Relaxed structures from a DFT study of these cases:
- an O vacancy near the interface of amorphous Al2O3 on amorphous In3GaZn2O8
- an O vacancy with added F near the interface of amorphous Al2O3 on amorphous In3GaZn2O8

They can include metastable forms and reference structures, such as a clean host or a free molecule. Learned potentials proposed many of the starting structures, and made any amorphous part.

A periodic cell (Al52FGa10In30O157Zn20, net moment 1 μB), relaxed in r2SCAN:
270
Lattice="11 0 0 0 11 0 0 0 26.1985" pbc="T T T"
O 7.532 9.505 0.237
O 0.303 10.063 0.197
In 8.188 3.542 0.446
O 5.492 7.168 0.571
In 2.525 3.75 0.695
Zn 3.588 0.345 0.779
Zn 6.983 0.276 0.847
O 9.201 5.201 0.997
Ga 5.698 5.289 1.07
In 3.429 7.467 1.104
O 1.285 7.737 1.138
In 9.382 9.102 1.086
O 5.96 3.19 1.162
O 3.828 5.23 1.427
In 0.074 6.022 1.437
Zn 0.012 2.4 1.647
O 9.141 2.233 1.707
O 3.251 9.675 1.728
O 3.262 2.032 1.914
Zn 1.315 9.722 1.963
O 0.994 3.975 2.266
O 5.841 0.125 2.409
O 9.44 7.491 2.406
O 0.836 0.777 2.567
O 8.835 10.529 2.56
O 6.514 5.659 2.743
Zn 8.449 5.736 2.729
In 5.303 2.119 2.815
O 3.904 7.271 3.159
Zn 4.117 5.214 3.442
Ga 10.295 0.073 3.544
Ga 2.316 1.523 3.48
Zn 8.851 2.728 3.547
O 0.559 6.505 3.609
O 0.229 9.429 3.634
In 4.264 9.451 3.573
O 7.141 1.97 3.945
O 9.426 4.509 4.011
Ga 10.189 7.73 4.128
O 4.702 3.545 4.208
O 6.148 8.921 4.177
In 7.247 10.702 4.154
O 3.562 0.382 4.265
In 0.633 4.429 4.33
Zn 2.294 7.127 4.315
O 10.034 1.515 4.607
In 6.418 6.897 4.592
O 2.635 5.291 4.827
O 1.76 2.576 4.884
O 8.542 7.134 5.015
O 2.943 8.724 5.229
Zn 1.172 9.489 5.384
O 8.865 10.166 5.548
In 6.31 2.884 5.64
O 6.847 5 5.684
O 10.854 8.087 5.906
O 6.345 0.48 5.994
Zn 4.309 0.492 6.053
In 8.952 4.996 6.073
In 3.143 3.894 6.194
O 0.096 4.835 6.321
O 5.149 6.936 6.278
In 9.149 1.044 6.479
Zn 1.182 1.581 6.524
O 4.509 2.367 6.609
O 8.134 2.955 6.754
In 8.885 8.419 6.856
O 1.202 10.651 6.871
Zn 0.386 6.559 7.088
In 3.874 8.255 7.142
Zn 5.863 5.487 7.326
O 10.62 1.942 7.536
O 4.294 10.305 7.634
O 2.116 2.844 7.731
O 9.36 6.436 7.667
O 1.78 7.753 7.891
O 7.164 8.75 7.995
In 6.426 10.762 8.019
O 4.171 4.711 8.072
Ga 0.928 9.466 8.224
O 8.352 0.558 8.398
In 3.993 2.543 8.694
O 10.171 9.157 8.807
O 5.941 1.705 8.925
In 7.783 2.773 8.858
O 6.831 4.822 8.924
In 0.372 3.028 9.084
Zn 8.639 5.602 9.26
O 4.366 8.024 9.258
O 9.45 3.859 9.726
Zn 2.288 7.498 9.835
In 6.56 8.144 9.909
O 1.802 9.661 9.852
In 3.933 10.122 9.866
O 3.223 1.103 10.015
In 4.824 5.209 10.044
In 9.252 0.063 10.193
Ga 10.165 8.042 10.348
O 6.058 10.188 10.264
O 10.813 1.38 10.434
O 1.807 3.718 10.406
O 8.51 7.189 10.44
Zn 1.446 0.434 10.659
O 4.628 3.255 10.72
O 0.542 6.902 10.65
Zn 5.965 1.709 10.932
O 7.952 1.69 10.904
O 3.209 6.293 11.077
O 6.026 6.473 11.184
Ga 2.99 2.701 11.535
O 9.87 9.495 11.549
In 9.284 2.952 11.847
In 1.439 5.29 11.849
O 3.745 9.502 11.991
Zn 7.877 6.374 12.163
O 2.103 1.238 12.328
In 4.498 7.459 12.307
O 10.818 4.078 12.503
Zn 5.589 10.326 12.596
O 5.298 1.197 12.665
O 7.989 4.527 12.684
O 6.273 8.547 12.704
O 2.877 4.023 12.832
O 10.034 1.417 13.328
Ga 9.956 8.909 13.307
Ga 0.854 1.411 13.613
O 8.727 7.51 13.562
In 2.491 9.484 13.635
O 0.663 8.358 13.75
O 3.413 7.549 14.02
O 1.021 5.626 14.121
Ga 5.894 1.925 14.209
O 5.612 3.795 14.247
Al 0.036 4.205 14.223
Al 7.381 4.144 14.271
Zn 3.788 4.398 14.371
O 7.688 2.387 14.505
In 7.184 8.591 14.564
O 1.319 10.922 14.595
O 6.383 10.525 14.653
O 1.004 2.843 14.751
O 9.411 9.894 14.819
Al 0.811 7.09 14.978
In 9.174 1.068 15.22
O 9.629 4.415 15.296
O 7.316 5.565 15.434
O 3.112 9.398 15.742
Al 3.661 7.645 15.844
O 4.057 5.77 15.873
O 10.258 7.253 15.879
O 5.667 7.66 15.937
O 5.259 1.552 15.966
Al 9.015 5.98 15.966
Al 6.176 0.064 16.297
O 3.047 3.527 16.275
O 1.958 6.926 16.283
Al 9.795 8.952 16.31
Al 1.848 10.517 16.271
Al 5.755 5.851 16.388
Al 1.296 2.619 16.509
O 8.109 8.428 16.626
O 10.467 2.026 16.709
Al 2.411 5.206 16.679
O 7.865 0.368 16.799
O 2.142 1.128 16.875
O 0.308 9.723 16.946
Al 4.559 2.864 16.955
O 0.728 4.318 17.038
Al 9.852 3.645 17.2
O 5.73 4.19 17.228
O 5.516 9.848 17.386
Al 6.548 8.285 17.456
O 8.96 5.233 17.598
O 8.086 2.918 17.677
Al 7.326 4.487 17.946
O 3.908 7.748 17.881
O 6.651 6.378 18.005
O 2.6 10.26 18.248
Al 7.932 1.287 18.299
Al 4.097 9.412 18.332
O 2.6 5.305 18.443
O 4.212 2.076 18.472
Al 2.574 1.143 18.709
Al 0.841 9.634 18.68
O 1.463 2.573 18.783
Al 2.721 6.971 18.937
Al 1.142 4.373 19.031
O 6.473 0.697 19.143
O 10.237 3.519 19.084
O 1.345 8.024 19.186
O 6.817 8.611 19.214
O 9.31 0.929 19.348
O 10.129 9.102 19.265
O 0.104 5.797 19.423
O 0.754 0.221 19.545
Al 10.884 1.875 19.465
F 7.638 4.528 19.729
Al 7.19 6.949 19.684
Al 9.535 5.038 19.83
Al 10.655 7.464 19.887
Al 5.067 1.618 19.978
O 8.883 6.745 19.977
O 4.529 9.398 20.133
Al 6.353 10.081 20.25
Al 9.453 10.392 20.239
O 3.335 0.924 20.406
O 3.444 6.774 20.551
O 5.955 6.313 20.814
O 1.797 4.325 20.888
O 5.876 2.934 20.997
O 7.937 10.246 21.044
O 0.391 1.938 21.234
Al 4.808 7.769 21.311
Al 0.901 0.228 21.445
O 5.554 0.426 21.36
O 2.03 9.861 21.527
Al 3.752 10.509 21.466
Al 5.88 4.664 21.555
O 9.777 4.662 21.56
Al 2.84 5.538 21.644
O 0.069 7.477 21.608
O 10.364 10.434 21.724
O 6.173 8.751 21.935
Al 1.295 3.123 22.082
Al 6.476 1.705 22.344
O 4.216 4.598 22.29
Al 1.632 8.209 22.384
Al 0.022 5.802 22.492
O 3.579 8.313 22.561
Al 7.505 9.616 22.641
O 8.127 2.343 22.701
O 1.797 6.356 22.785
O 7.106 4.886 22.864
O 2.666 2.423 23.027
Al 8.781 4.173 22.965
O 0.555 4.092 23.317
O 3.941 10.942 23.271
O 0.951 0.43 23.411
Al 10.397 10.049 23.429
O 6.935 0.108 23.526
O 8.921 8.945 23.467
Al 4.026 3.39 23.583
O 5.515 2.438 23.686
O 9.681 5.919 23.69
O 0.684 8.838 23.848
Al 2.583 0.843 23.87
O 4.972 6.48 23.968
Al 4.085 7.928 24.199
Al 8.564 1.621 24.287
Al 6.496 5.804 24.284
Al 9.171 7.417 24.406
Al 5.355 10.819 24.358
O 9.786 0.367 24.57
O 9.305 3.402 24.6
O 5.321 9.115 24.811
O 7.489 7.154 24.866
Al 0.041 3.849 24.978
O 3.94 3.389 25.341
O 2.751 8.034 25.321
Al 0.484 0.606 25.387
O 2.303 0.591 25.546
O 7.418 1.818 25.638
Al 5.634 2.593 25.612
O 6.513 4.63 25.592
Al 0.957 8.409 25.614
O 5.138 0.785 25.822
O 10.208 7.769 25.772
Al 6.485 8.256 25.847
O 0.415 2.33 25.865
O 0.982 4.963 25.962

A periodic cell (Al52FGa10In30O157Zn20, charge +1), relaxed in r2SCAN:
270
Lattice="11 0 0 0 11 0 0 0 26.1985" pbc="T T T"
O 0.301 10.056 0.214
O 7.528 9.494 0.255
In 8.204 3.526 0.445
O 5.506 7.164 0.602
In 2.531 3.746 0.698
Zn 3.582 0.338 0.778
Zn 6.944 0.259 0.832
O 9.204 5.186 1.023
Ga 5.709 5.283 1.081
In 3.439 7.458 1.108
In 9.381 9.098 1.089
O 5.966 3.183 1.176
O 1.294 7.729 1.152
O 3.837 5.221 1.441
In 0.073 6.024 1.433
Zn 0.024 2.399 1.645
O 9.155 2.223 1.719
O 3.257 9.671 1.74
O 3.274 2.024 1.925
Zn 1.321 9.71 1.966
O 1.007 3.968 2.278
O 5.844 0.111 2.433
O 9.446 7.486 2.416
O 0.848 0.775 2.574
O 8.846 10.509 2.585
Zn 8.453 5.728 2.743
In 5.313 2.111 2.821
O 6.517 5.651 2.768
O 3.916 7.266 3.168
Zn 4.12 5.2 3.446
Ga 10.312 0.072 3.538
Ga 2.325 1.52 3.485
Zn 8.862 2.719 3.552
O 0.566 6.501 3.62
O 0.243 9.427 3.646
In 4.276 9.448 3.574
O 7.151 1.963 3.953
O 9.435 4.498 4.026
Ga 10.195 7.728 4.133
O 4.707 3.533 4.221
O 6.149 8.918 4.211
In 7.261 10.693 4.16
O 3.558 0.37 4.279
In 0.642 4.428 4.333
Zn 2.303 7.12 4.309
O 10.039 1.499 4.617
In 6.423 6.89 4.6
O 2.646 5.287 4.84
O 1.766 2.57 4.891
O 8.546 7.125 5.023
O 2.951 8.713 5.236
Zn 1.183 9.481 5.389
In 6.32 2.874 5.646
O 8.858 10.155 5.574
O 6.857 4.99 5.695
O 10.856 8.085 5.913
O 6.353 0.477 5.998
Zn 4.318 0.486 6.056
In 8.961 4.987 6.08
In 3.152 3.878 6.194
O 0.107 4.831 6.325
O 5.156 6.921 6.286
In 9.161 1.033 6.488
Zn 1.184 1.579 6.529
O 4.52 2.36 6.618
O 8.14 2.944 6.762
In 8.89 8.406 6.862
O 1.201 10.648 6.875
Zn 0.396 6.555 7.084
In 3.886 8.248 7.139
Zn 5.868 5.47 7.332
O 10.624 1.951 7.54
O 4.303 10.292 7.626
O 2.127 2.834 7.736
O 9.369 6.424 7.672
O 1.791 7.749 7.886
O 7.171 8.729 7.998
In 6.437 10.747 8.015
O 4.178 4.704 8.081
Ga 0.939 9.461 8.226
O 8.364 0.539 8.4
In 4.002 2.535 8.701
O 10.183 9.149 8.804
O 5.955 1.699 8.92
In 7.791 2.762 8.865
O 6.839 4.811 8.928
In 0.385 3.016 9.098
Zn 8.646 5.589 9.265
O 4.376 8.019 9.253
O 9.455 3.845 9.727
Zn 2.291 7.493 9.832
In 6.566 8.145 9.919
O 1.816 9.647 9.851
In 3.951 10.107 9.87
O 3.248 1.079 10.007
In 4.826 5.192 10.055
In 9.276 0.062 10.187
O 6.075 10.19 10.223
Ga 10.167 8.036 10.345
O 10.845 1.355 10.42
O 1.825 3.72 10.404
O 8.511 7.187 10.429
O 0.54 6.893 10.635
Zn 1.481 0.427 10.664
O 4.639 3.238 10.72
Zn 5.969 1.646 10.921
O 7.965 1.67 10.896
O 3.213 6.293 11.069
O 6.027 6.471 11.169
O 9.86 9.495 11.532
Ga 3.003 2.716 11.551
In 9.271 2.94 11.862
In 1.439 5.292 11.853
O 3.752 9.507 11.998
Zn 7.885 6.372 12.156
O 2.117 1.252 12.326
In 4.501 7.456 12.305
O 10.832 4.042 12.484
O 5.309 1.2 12.67
O 8 4.53 12.672
O 6.276 8.545 12.686
Zn 5.558 10.322 12.706
O 2.899 4.047 12.833
O 10.036 1.4 13.315
Ga 9.951 8.927 13.301
O 8.73 7.522 13.535
Ga 0.857 1.415 13.608
In 2.487 9.476 13.638
O 0.657 8.363 13.727
O 3.416 7.541 14.014
O 0.986 5.639 14.076
Ga 5.894 1.975 14.198
O 5.639 3.834 14.238
Al 0.023 4.204 14.208
Al 7.425 4.161 14.28
Zn 3.806 4.422 14.377
O 7.699 2.391 14.482
In 7.181 8.554 14.566
O 1.321 10.925 14.586
O 1.001 2.85 14.74
O 6.361 10.479 14.655
O 9.408 9.896 14.815
Al 0.801 7.092 14.958
In 9.174 1.067 15.216
O 9.599 4.417 15.26
O 7.32 5.597 15.422
O 3.104 9.392 15.732
Al 3.656 7.641 15.846
O 5.259 1.558 15.941
O 4.059 5.771 15.88
O 10.253 7.256 15.864
O 5.663 7.662 15.939
Al 9.017 5.981 15.97
Al 6.163 0.061 16.285
O 3.046 3.529 16.268
O 1.95 6.913 16.258
Al 9.792 8.954 16.309
Al 1.847 10.517 16.269
Al 5.76 5.853 16.39
Al 1.292 2.62 16.499
O 8.108 8.427 16.624
O 10.463 2.025 16.693
Al 2.406 5.203 16.682
O 7.852 0.371 16.785
O 2.141 1.131 16.866
Al 4.559 2.864 16.948
O 0.305 9.723 16.941
O 0.718 4.315 17.027
Al 9.849 3.634 17.213
O 5.739 4.186 17.214
O 5.51 9.851 17.387
Al 6.547 8.29 17.458
O 8.96 5.223 17.59
O 8.087 2.912 17.679
O 3.895 7.748 17.877
Al 7.327 4.481 17.952
O 6.652 6.374 18.007
O 2.596 10.26 18.238
Al 7.931 1.278 18.295
Al 4.093 9.411 18.336
O 2.592 5.303 18.441
O 4.217 2.072 18.463
Al 2.577 1.143 18.702
Al 0.837 9.63 18.677
O 1.46 2.569 18.78
Al 2.719 6.968 18.942
Al 1.142 4.367 19.039
O 6.475 0.693 19.146
O 10.237 3.513 19.089
O 1.342 8.021 19.186
O 6.815 8.609 19.216
O 9.311 0.92 19.342
O 10.126 9.095 19.263
O 0.103 5.79 19.431
O 0.754 0.213 19.549
Al 10.885 1.867 19.473
F 7.642 4.522 19.732
Al 7.19 6.946 19.687
Al 9.536 5.031 19.845
Al 10.654 7.46 19.891
Al 5.07 1.619 19.976
O 8.882 6.738 19.98
O 4.527 9.396 20.136
Al 9.453 10.386 20.24
Al 6.354 10.08 20.252
O 3.34 0.925 20.399
O 3.444 6.768 20.552
O 5.957 6.312 20.82
O 1.803 4.317 20.892
O 5.874 2.934 21.002
O 7.938 10.241 21.048
O 0.395 1.929 21.239
Al 4.806 7.77 21.309
Al 0.901 0.218 21.447
O 5.554 0.426 21.364
O 2.039 9.86 21.54
Al 3.757 10.517 21.465
Al 5.88 4.664 21.563
O 9.777 4.656 21.572
Al 2.842 5.534 21.649
O 0.07 7.473 21.614
O 10.364 10.425 21.727
O 6.168 8.75 21.943
Al 1.301 3.115 22.086
Al 6.474 1.706 22.346
O 4.218 4.599 22.303
Al 1.635 8.202 22.39
Al 0.023 5.796 22.499
O 3.579 8.29 22.57
Al 7.508 9.608 22.644
O 8.126 2.337 22.708
O 1.795 6.348 22.791
O 7.107 4.879 22.876
O 2.67 2.414 23.035
Al 8.782 4.162 22.974
O 0.56 4.082 23.322
O 3.944 10.934 23.276
O 0.946 0.423 23.422
Al 10.398 10.04 23.432
O 6.942 0.103 23.537
O 8.922 8.936 23.477
Al 4.027 3.385 23.591
O 5.516 2.433 23.697
O 9.689 5.909 23.705
Al 2.583 0.832 23.872
O 0.684 8.829 23.858
O 4.97 6.462 24.019
Al 4.086 7.917 24.208
Al 8.554 1.598 24.289
Al 6.503 5.793 24.298
Al 9.177 7.409 24.414
Al 5.358 10.809 24.36
O 9.784 0.354 24.582
O 9.307 3.389 24.611
O 5.321 9.107 24.823
O 7.497 7.143 24.88
Al 0.046 3.838 24.979
O 2.755 8.031 25.335
Al 0.483 0.597 25.388
O 3.944 3.38 25.354
O 2.303 0.575 25.55
O 7.417 1.808 25.649
Al 5.64 2.589 25.619
O 6.527 4.621 25.611
Al 0.961 8.402 25.622
O 5.144 0.773 25.835
O 10.212 7.756 25.788
O 0.426 2.322 25.872
Al 6.487 8.243 25.853
O 0.982 4.953 25.973

A periodic cell (Al52FGa10In30O157Zn20, charge +1), relaxed in r2SCAN:
270
Lattice="11 0 0 0 11 0 0 0 26.1985" pbc="T T T"
O 7.549 9.5 0.231
O 0.321 10.069 0.208
In 8.195 3.532 0.458
O 5.521 7.184 0.593
In 2.553 3.747 0.69
Zn 3.593 0.341 0.772
Zn 6.976 0.261 0.826
O 9.233 5.176 1.018
O 5.987 3.17 1.148
Ga 5.725 5.302 1.062
In 3.45 7.466 1.099
O 1.306 7.739 1.138
In 9.396 9.1 1.082
O 3.858 5.226 1.424
In 0.093 6.028 1.437
Zn 0.03 2.409 1.643
O 9.161 2.218 1.707
O 3.268 9.674 1.732
O 3.286 2.024 1.913
Zn 1.333 9.714 1.965
O 1.026 3.968 2.272
O 5.862 0.111 2.417
O 9.463 7.485 2.403
O 0.857 0.781 2.567
O 8.855 10.51 2.573
O 6.535 5.652 2.746
Zn 8.471 5.729 2.737
In 5.331 2.109 2.803
O 3.92 7.265 3.159
Zn 4.131 5.196 3.436
Ga 10.321 0.073 3.53
Ga 2.338 1.527 3.48
Zn 8.87 2.713 3.547
O 0.577 6.502 3.613
O 0.251 9.428 3.64
In 4.279 9.445 3.574
O 7.16 1.959 3.947
O 9.444 4.492 4.019
Ga 10.202 7.728 4.128
O 4.723 3.528 4.194
O 6.154 8.915 4.196
In 7.265 10.692 4.158
O 3.567 0.37 4.269
In 0.651 4.426 4.327
Zn 2.313 7.117 4.312
O 10.042 1.493 4.612
In 6.43 6.888 4.594
O 2.659 5.281 4.829
O 1.772 2.57 4.886
O 8.553 7.123 5.008
O 2.951 8.716 5.231
Zn 1.183 9.482 5.392
In 6.315 2.878 5.633
O 8.856 10.152 5.572
O 6.86 4.995 5.685
O 10.856 8.084 5.906
O 6.351 0.476 5.994
Zn 4.32 0.491 6.052
In 8.967 4.975 6.077
In 3.136 3.892 6.213
O 0.118 4.837 6.314
O 5.148 6.917 6.271
In 9.158 1.031 6.487
Zn 1.18 1.581 6.525
O 4.515 2.37 6.605
O 8.129 2.943 6.756
In 8.89 8.402 6.863
O 1.174 10.652 6.875
Zn 0.393 6.557 7.084
In 3.887 8.247 7.139
Zn 5.866 5.473 7.325
O 10.612 1.998 7.503
O 4.299 10.294 7.619
O 2.124 2.825 7.741
O 9.365 6.413 7.663
O 1.789 7.748 7.88
O 7.164 8.72 7.989
In 6.437 10.743 8.013
O 4.171 4.707 8.075
Ga 0.929 9.457 8.225
O 8.365 0.54 8.401
In 4.003 2.527 8.695
O 10.174 9.131 8.794
O 5.95 1.695 8.92
In 7.782 2.764 8.863
O 6.828 4.814 8.921
In 0.369 3.01 9.098
O 4.371 8.016 9.249
Zn 8.638 5.589 9.264
O 9.44 3.844 9.73
Zn 2.275 7.49 9.832
O 1.812 9.639 9.846
In 6.558 8.141 9.919
In 3.949 10.105 9.868
O 3.24 1.077 10.005
In 4.812 5.196 10.053
In 9.25 0.067 10.206
O 6.076 10.187 10.206
Ga 10.153 8.036 10.348
O 10.841 1.338 10.39
O 1.794 3.724 10.407
O 8.499 7.183 10.428
O 0.525 6.889 10.633
Zn 1.474 0.416 10.662
O 4.622 3.238 10.712
Zn 5.956 1.654 10.93
O 7.951 1.678 10.897
O 3.195 6.289 11.067
O 6.01 6.472 11.169
Ga 2.983 2.716 11.538
O 9.842 9.498 11.531
In 9.242 2.956 11.877
In 1.416 5.29 11.865
O 3.739 9.517 11.989
Zn 7.869 6.379 12.165
O 2.098 1.255 12.32
In 4.477 7.459 12.303
O 10.792 4.066 12.514
O 5.31 1.193 12.68
O 7.961 4.53 12.664
O 6.25 8.547 12.68
Zn 5.546 10.32 12.721
O 2.874 4.034 12.826
O 10.021 1.396 13.295
Ga 9.927 8.941 13.31
O 8.703 7.543 13.529
Ga 0.839 1.439 13.601
In 2.468 9.495 13.627
O 0.64 8.376 13.713
O 3.375 7.564 14.002
O 0.991 5.642 14.084
Ga 5.891 1.943 14.228
O 5.604 3.8 14.242
Al 10.988 4.235 14.242
Al 7.382 4.164 14.273
Zn 3.767 4.378 14.383
O 7.694 2.398 14.476
In 7.129 8.526 14.578
O 1.303 10.942 14.575
O 6.36 10.473 14.678
O 0.952 2.858 14.756
O 9.401 9.914 14.827
Al 0.801 7.106 14.95
In 9.175 1.082 15.211
O 9.58 4.469 15.314
O 7.29 5.621 15.358
O 3.096 9.415 15.737
O 4.018 5.765 15.842
O 10.258 7.271 15.843
Al 3.648 7.652 15.833
O 5.614 7.678 15.905
O 5.246 1.521 15.966
Al 8.954 6.059 16.002
Al 1.822 10.528 16.25
Al 6.174 0.031 16.321
O 3.017 3.518 16.271
Al 5.721 5.831 16.339
O 1.939 6.934 16.262
Al 9.782 8.95 16.302
Al 1.251 2.635 16.522
O 8.111 8.342 16.607
O 10.414 2.068 16.718
Al 2.39 5.211 16.672
O 7.865 0.4 16.791
O 2.083 1.129 16.882
Al 4.542 2.853 16.944
O 0.296 9.732 16.941
O 0.698 4.344 17.024
Al 9.795 3.709 17.2
O 5.713 4.157 17.185
Al 6.575 8.13 17.518
O 5.558 9.819 17.457
O 8.937 5.319 17.638
O 8.06 3.028 17.671
O 6.552 6.345 17.878
O 3.869 7.746 17.872
Al 7.256 4.622 18.002
Al 7.953 1.39 18.246
Al 4.091 9.395 18.322
O 2.608 10.272 18.273
O 2.555 5.314 18.439
O 4.171 2.077 18.466
Al 2.545 1.151 18.704
Al 0.834 9.649 18.67
O 1.442 2.597 18.778
Al 2.684 6.976 18.922
Al 1.078 4.405 19.014
O 6.476 0.804 19.077
O 10.229 3.566 19.088
O 1.329 8.047 19.191
O 6.895 8.637 19.225
O 9.292 0.981 19.338
O 10.118 9.123 19.272
O 0.046 5.844 19.411
O 0.735 0.236 19.541
Al 10.869 1.917 19.466
F 7.654 4.528 19.779
Al 9.479 5.085 19.845
Al 10.659 7.5 19.92
Al 5.034 1.653 19.968
Al 6.394 10.224 20.025
O 4.597 9.368 20.149
O 8.881 6.811 20.186
Al 9.462 10.444 20.217
O 3.321 0.927 20.417
Al 7.272 7.369 20.402
O 3.392 6.796 20.549
O 5.897 6.265 20.763
O 1.755 4.367 20.896
O 5.87 2.909 21.005
O 7.912 10.259 20.988
O 0.394 1.947 21.235
O 5.569 0.389 21.296
Al 4.789 7.733 21.253
Al 0.914 0.234 21.429
Al 3.769 10.502 21.45
Al 5.89 4.646 21.518
O 2.046 9.852 21.528
O 9.806 4.655 21.565
Al 2.842 5.539 21.643
O 0.114 7.486 21.628
O 10.357 10.461 21.716
O 6.49 8.357 21.849
Al 1.294 3.138 22.078
Al 6.486 1.67 22.338
O 4.223 4.592 22.269
Al 1.653 8.217 22.386
Al 0.054 5.803 22.493
O 3.695 8.349 22.55
Al 7.537 9.596 22.59
O 8.133 2.328 22.712
O 7.116 4.896 22.842
O 1.848 6.386 22.815
O 2.672 2.435 23.02
Al 8.796 4.188 22.953
O 0.59 4.114 23.331
O 3.954 10.956 23.253
O 0.961 0.434 23.399
O 8.95 8.96 23.448
Al 10.422 10.07 23.421
O 6.881 0.036 23.456
Al 4.043 3.392 23.573
O 5.524 2.419 23.68
O 9.701 5.931 23.683
Al 2.593 0.853 23.851
O 0.709 8.857 23.852
O 4.952 6.419 24.04
Al 4.101 7.893 24.201
Al 8.635 1.674 24.299
Al 6.512 5.796 24.277
Al 9.19 7.43 24.393
Al 5.348 10.796 24.352
O 9.81 0.379 24.577
O 9.333 3.42 24.596
O 7.506 7.155 24.847
O 5.343 9.087 24.781
Al 0.07 3.865 24.984
O 3.963 3.374 25.338
O 2.769 8.045 25.319
Al 0.506 0.609 25.391
O 2.323 0.591 25.531
O 7.441 1.807 25.614
Al 5.652 2.569 25.597
O 6.558 4.64 25.604
Al 0.974 8.416 25.612
O 5.163 0.758 25.826
O 10.222 7.776 25.768
Al 6.506 8.249 25.836
O 0.44 2.338 25.866
O 1.011 4.971 25.976
